Relaxed structures: Al0.0625Ga0.9375P/In0.1875Ga0.8125As0.375P0.625 on GaP(110)

Each layer is strained to the substrate's lattice, and an alloy is one quasirandom cell.

Bulk In0.1875Ga0.8125As0.375P0.625, strained in its (110) plane (6 As, 13 Ga, 3 In and 10 P atoms), relaxed in r2SCAN+rVV10:
32
Lattice="7.6863 0 0 0 10.87 0 0 0 8.07" pbc="T T T"
Ga 3.821 0.024 0.932
P 5.762 9.587 0.889
P 1.914 4.078 0.984
P 5.766 4.098 0.996
Ga 0.008 5.394 0.952
Ga 3.826 5.421 0.99
P 1.919 9.497 0.989
Ga 0.019 10.851 0.984
As 3.844 1.438 2.909
P 3.756 6.747 2.902
Ga 1.93 8.148 2.934
In 5.752 8.189 2.948
As 0 1.327 3.004
Ga 1.888 2.813 2.99
Ga 5.799 2.817 2.993
As 0.078 6.639 3.018
As 1.862 9.362 5.047
Ga 0.028 0.023 5.063
In 3.817 0.114 5.102
P 1.854 3.979 5.065
P 5.835 3.998 5.061
Ga 0.014 5.391 5.125
In 3.833 5.482 5.059
As 5.83 9.456 5.163
As 0.02 1.363 7.08
Ga 1.939 2.787 7.096
Ga 5.755 2.776 7.1
P 0.002 6.73 7.096
Ga 1.896 8.112 7.141
P 3.832 1.476 7.174
P 3.844 6.825 7.183
Ga 5.793 8.109 7.15

A superlattice of the two layers (2 Al, 12 As, 56 Ga, 6 In and 52 P atoms), relaxed in r2SCAN:
128
Lattice="7.6863 0 0 0 10.87 0 0 0 31.5246" pbc="T T T"
P 5.772 4.095 0.949
Ga 3.847 0.003 0.976
P 1.923 4.106 0.968
Ga 0.003 5.44 0.975
Ga 3.849 5.445 0.989
P 1.926 9.502 0.951
P 5.767 9.504 0.991
Al 0.004 10.84 1.005
P 0.004 1.366 2.896
P 3.845 1.356 2.9
Ga 1.928 2.721 2.88
Ga 5.764 2.72 2.872
P 0.001 6.809 2.89
P 3.847 6.796 2.912
Ga 1.931 8.156 2.891
Ga 5.76 8.156 2.914
Ga 0.002 0.011 4.821
Ga 3.844 0.007 4.824
P 1.923 4.079 4.807
P 5.766 4.078 4.803
Ga 0.002 5.439 4.808
Ga 3.844 5.435 4.823
P 1.923 9.518 4.814
P 5.766 9.522 4.825
P 0.001 1.367 6.744
P 3.842 1.368 6.74
Ga 1.921 2.726 6.735
Ga 5.765 2.726 6.734
P 0 6.795 6.735
P 3.843 6.795 6.742
Ga 1.923 8.156 6.737
Ga 5.764 8.155 6.738
Al 0 0.007 8.665
Ga 3.841 0.006 8.658
P 1.92 4.082 8.662
P 5.764 4.081 8.666
Ga -0.001 5.44 8.66
Ga 3.842 5.44 8.665
P 1.92 9.514 8.665
P 5.764 9.518 8.655
P 3.84 1.367 10.578
P 7.685 1.366 10.59
Ga 1.919 2.729 10.591
Ga 5.763 2.727 10.598
P 3.842 6.796 10.588
P 7.683 6.796 10.584
Ga 1.92 8.154 10.591
Ga 5.762 8.154 10.57
Ga 7.682 0.004 12.511
P 1.918 4.092 12.515
P 5.762 4.081 12.531
Ga 3.842 5.442 12.513
Ga 7.681 5.447 12.516
P 1.918 9.511 12.519
P 5.762 9.512 12.483
Ga 3.84 10.868 12.488
P 0.004 1.375 14.423
P 3.83 1.368 14.394
Ga 1.92 2.719 14.426
P 3.84 6.792 14.437
P 7.682 6.805 14.442
Ga 1.922 8.153 14.448
Ga 5.756 8.155 14.401
Ga 5.757 2.714 14.46
P 5.76 9.593 16.248
Ga 0.016 0.01 16.326
Ga 3.819 0.021 16.305
Ga 0.006 5.39 16.322
Ga 3.821 5.41 16.346
P 1.912 4.049 16.363
P 5.761 4.079 16.391
P 1.916 9.506 16.383
As 3.844 1.444 18.277
P 3.753 6.745 18.257
Ga 1.921 8.141 18.311
In 5.758 8.184 18.304
As 7.683 1.322 18.376
Ga 1.882 2.812 18.38
Ga 5.802 2.818 18.39
As 0.077 6.621 18.398
Ga 0.025 0.012 20.432
P 5.833 3.998 20.45
In 3.833 5.484 20.423
As 1.862 9.356 20.423
In 3.817 0.109 20.468
P 1.855 3.978 20.451
Ga 0.013 5.385 20.509
As 5.828 9.443 20.53
As 0.02 1.354 22.45
P 3.833 1.464 22.548
Ga 1.94 2.779 22.476
Ga 5.754 2.766 22.479
P 0.003 6.728 22.476
Ga 1.898 8.108 22.516
Ga 5.792 8.105 22.528
P 3.844 6.82 22.553
P 5.763 9.577 24.344
Ga 3.823 0.017 24.383
P 1.915 4.073 24.432
P 5.767 4.092 24.439
Ga 0.009 5.39 24.399
Ga 3.828 5.416 24.433
P 1.921 9.493 24.431
Ga 0.019 10.844 24.427
P 3.757 6.743 26.347
As 0 1.321 26.445
As 3.847 1.428 26.363
Ga 1.89 2.803 26.435
Ga 5.801 2.809 26.429
Ga 1.932 8.144 26.373
In 5.752 8.19 26.415
As 0.079 6.637 26.466
Ga 0.03 0.021 28.506
P 1.858 3.964 28.51
P 5.836 3.995 28.485
In 3.833 5.475 28.5
As 1.866 9.365 28.48
In 3.816 0.122 28.572
Ga 0.019 5.378 28.565
As 5.829 9.459 28.638
As 0.015 1.343 30.535
Ga 1.937 2.785 30.549
Ga 5.762 2.777 30.516
P 0.006 6.72 30.533
P 3.848 6.827 30.62
Ga 1.898 8.112 30.568
Ga 5.799 8.108 30.627
P 3.843 1.468 30.661
